Relaxed structures: Pmmn RuB2(001) on P42/mnm RuO2(101)

2 cells of RuB2(001) on 1 of RuO2(101), with [010] along [010]; the film is strained by −3.8% and −4.9% in the plane and +2.1% along its normal. The learned potential PET-MAD placed the film on the substrate, for up to three pairs of terminations. DFT then relaxed up to 6 Å on each side of the interface, with the rest of the substrate held and the rest of the film rigid, and the same atoms of each slab alone.

The interface (24 B, 20 O and 22 Ru atoms), relaxed in r2SCAN+rVV10:
66
Lattice="4.4686 0 0 0 5.4444 0 0 0 38.4" pbc="T T F"
O 1.295 0.45 7.122
O 0.941 3.17 7.125
Ru 0.115 1.675 7.859
Ru 2.123 4.398 7.858
O 3.568 0.045 8.605
O 3.136 2.767 8.609
O 0.865 1.488 9.617
O 1.372 4.212 9.615
Ru 2.254 2.61 10.373
Ru 4.449 5.331 10.371
O 3.095 1.01 11.164
O 3.608 3.731 11.163
O 1.365 2.433 12.148
O 0.869 5.155 12.148
Ru 2.234 0.831 12.928
Ru 0 3.554 12.928
O 3.595 1.956 13.7
O 3.106 4.68 13.715
O 1.353 0.669 14.694
O 0.858 3.388 14.691
Ru 4.457 1.786 15.483
Ru 2.211 4.506 15.488
O 3.078 2.918 16.227
O 3.587 0.199 16.258
O 0.854 1.57 17.241
O 1.277 4.287 17.224
Ru 2.189 2.706 18.009
Ru 4.425 5.434 18.019
O 3.111 1.197 18.734
O 3.375 3.99 18.792
Ru 2.021 1.245 20.389
Ru 2.072 4 20.378
B 0.602 2.634 21.178
B 3.435 2.615 21.216
B 0.61 5.345 21.172
B 3.436 5.359 21.224
B 1.103 1.278 22.34
B 2.854 1.271 22.343
B 1.112 3.983 22.324
B 2.863 3.995 22.347
Ru 4.216 2.632 23.277
Ru 4.235 5.352 23.27
Ru 1.984 1.272 24.447
Ru 1.982 3.993 24.447
B 0.616 2.627 25.333
B 3.355 2.637 25.332
B 0.616 5.349 25.333
B 3.355 5.359 25.332
B 1.12 1.277 26.462
B 2.851 1.263 26.461
B 1.12 3.999 26.462
B 2.851 3.985 26.461
Ru 4.218 2.63 27.338
Ru 4.218 5.353 27.338
Ru 1.987 1.275 28.53
Ru 1.987 3.997 28.53
B 0.633 2.635 29.431
B 3.339 2.635 29.432
B 0.633 5.357 29.431
B 3.339 5.357 29.432
B 1.168 1.272 30.595
B 2.803 1.273 30.601
B 1.168 3.994 30.595
B 2.803 3.995 30.601
Ru 4.22 2.635 31.324
Ru 4.22 5.357 31.324

The strained slab of Pmmn RuB2(001) alone (24 B and 12 Ru atoms), relaxed in r2SCAN+rVV10:
36
Lattice="4.4686 0 0 0 5.4444 0 0 0 24" pbc="T T F"
Ru 1.909 1.322 6.556
Ru 1.909 4.044 6.556
B 0.502 2.683 7.288
B 3.314 2.683 7.289
B 0.502 5.405 7.288
B 3.315 5.405 7.289
B 1.03 1.321 8.457
B 2.787 1.321 8.457
B 1.03 4.043 8.457
B 2.787 4.044 8.457
Ru 4.143 2.683 9.355
Ru 4.143 5.405 9.355
Ru 1.908 1.319 10.552
Ru 1.908 4.042 10.552
B 0.539 2.676 11.436
B 3.278 2.686 11.436
B 0.539 5.398 11.436
B 3.278 5.409 11.436
B 1.043 1.326 12.565
B 2.774 1.312 12.564
B 1.043 4.048 12.565
B 2.774 4.035 12.564
Ru 4.141 2.679 13.441
Ru 4.141 5.402 13.441
Ru 1.911 1.324 14.633
Ru 1.911 4.046 14.633
B 0.556 2.684 15.534
B 3.262 2.684 15.536
B 0.556 5.406 15.534
B 3.262 5.407 15.536
B 1.091 1.321 16.698
B 2.726 1.322 16.704
B 1.091 4.043 16.698
B 2.726 4.045 16.704
Ru 4.143 2.684 17.428
Ru 4.143 5.406 17.428
